Relaxed crystal structures

VBO3 (R-3c), relaxed in r2SCAN+U:
{"group": "R-3c", "cell": {"a": 4.628, "c": 14.55}, "sites": [["B", "6a", 0, 0, 0.25], ["V", "6b", 0, 0, 0], ["O", "18e", 0.2976, 0, 0.25]]}
